Relaxed structures: AlP

In AlP, one Al atom in 18 was replaced by Ti, Co or As. All runs used one cell of 36 atoms, in which the atoms and the lattice relaxed.

Ti substituting for Al in AlP (P63/mmc), 1 in 18, relaxed in r2SCAN (VASP):
{"group": "R-3m", "cell": {"a": 10.761, "c": 17.214}, "sites": [["Al", "3b", 0, 0, 0.5], ["Al", "6c", 0, 0, 0.1686], ["Al", "6c", 0, 0, 0.3338], ["Al", "18f", 0, 0.3331, 0], ["Al", "18g", 0, 0.332, 0.5], ["P", "18h", 0.1101, 0.555, 0.5829], ["P", "18h", 0.1109, 0.5555, 0.2507], ["P", "18h", 0.1111, 0.2221, 0.2495], ["Ti", "3a", 0, 0, 0]]}

Ti substituting for Al in AlP (P63/mmc), 1 in 18, relaxed in PBEsol (VASP):
{"group": "R-3m", "cell": {"a": 10.734, "c": 17.22}, "sites": [["Al", "3b", 0, 0, 0.5], ["Al", "6c", 0, 0, 0.1674], ["Al", "6c", 0, 0, 0.3334], ["Al", "18f", 0, 0.3331, 0], ["Al", "18g", 0, 0.3326, 0.5], ["P", "18h", 0.1106, 0.5553, 0.5832], ["P", "18h", 0.1109, 0.5554, 0.2508], ["P", "18h", 0.1109, 0.2218, 0.2493], ["Ti", "3a", 0, 0, 0]]}

Co substituting for Al in AlP (P63/mmc), 1 in 18, relaxed in r2SCAN (VASP):
{"group": "R-3m", "cell": {"a": 10.755, "c": 16.925}, "sites": [["Al", "3b", 0, 0, 0.5], ["Al", "6c", 0, 0, 0.1621], ["Al", "6c", 0, 0, 0.3328], ["Al", "18f", 0, 0.3341, 0], ["Al", "18g", 0, 0.3335, 0.5], ["Co", "3a", 0, 0, 0], ["P", "18h", 0.1096, 0.2191, 0.9221], ["P", "18h", 0.1104, 0.2208, 0.2482], ["P", "18h", 0.1106, 0.2211, 0.5833]]}

Co substituting for Al in AlP (P63/mmc), 1 in 18, relaxed in PBEsol (VASP):
{"group": "R-3m", "cell": {"a": 10.72, "c": 16.964}, "sites": [["Al", "3b", 0, 0, 0.5], ["Al", "6c", 0, 0, 0.1612], ["Al", "6c", 0, 0, 0.3331], ["Al", "18f", 0, 0.3356, 0], ["Al", "18g", 0, 0.3349, 0.5], ["Co", "3a", 0, 0, 0], ["P", "18h", 0.109, 0.2181, 0.9239], ["P", "18h", 0.1099, 0.2199, 0.2478], ["P", "18h", 0.1107, 0.2214, 0.583]]}

As substituting for Al in AlP (P63/mmc), 1 in 18, relaxed in r2SCAN (VASP):
{"group": "R-3m", "cell": {"a": 10.783, "c": 17.235}, "sites": [["Al", "3b", 0, 0, 0.5], ["Al", "6c", 0, 0, 0.1703], ["Al", "6c", 0, 0, 0.3343], ["Al", "18f", 0, 0.3329, 0], ["Al", "18g", 0, 0.3301, 0.5], ["As", "3a", 0, 0, 0], ["P", "18h", 0.1093, 0.5547, 0.5815], ["P", "18h", 0.11, 0.555, 0.9174], ["P", "18h", 0.1108, 0.2215, 0.5833]]}

As substituting for Al in AlP (P63/mmc), 1 in 18, relaxed in PBEsol (VASP):
{"group": "R-3m", "cell": {"a": 10.741, "c": 17.302}, "sites": [["Al", "3b", 0, 0, 0.5], ["Al", "6c", 0, 0, 0.1697], ["Al", "6c", 0, 0, 0.334], ["Al", "18f", 0, 0.3327, 0], ["Al", "18g", 0, 0.33, 0.5], ["As", "3a", 0, 0, 0], ["P", "18h", 0.1092, 0.5546, 0.5816], ["P", "18h", 0.11, 0.555, 0.9172], ["P", "18h", 0.1107, 0.2213, 0.5835]]}
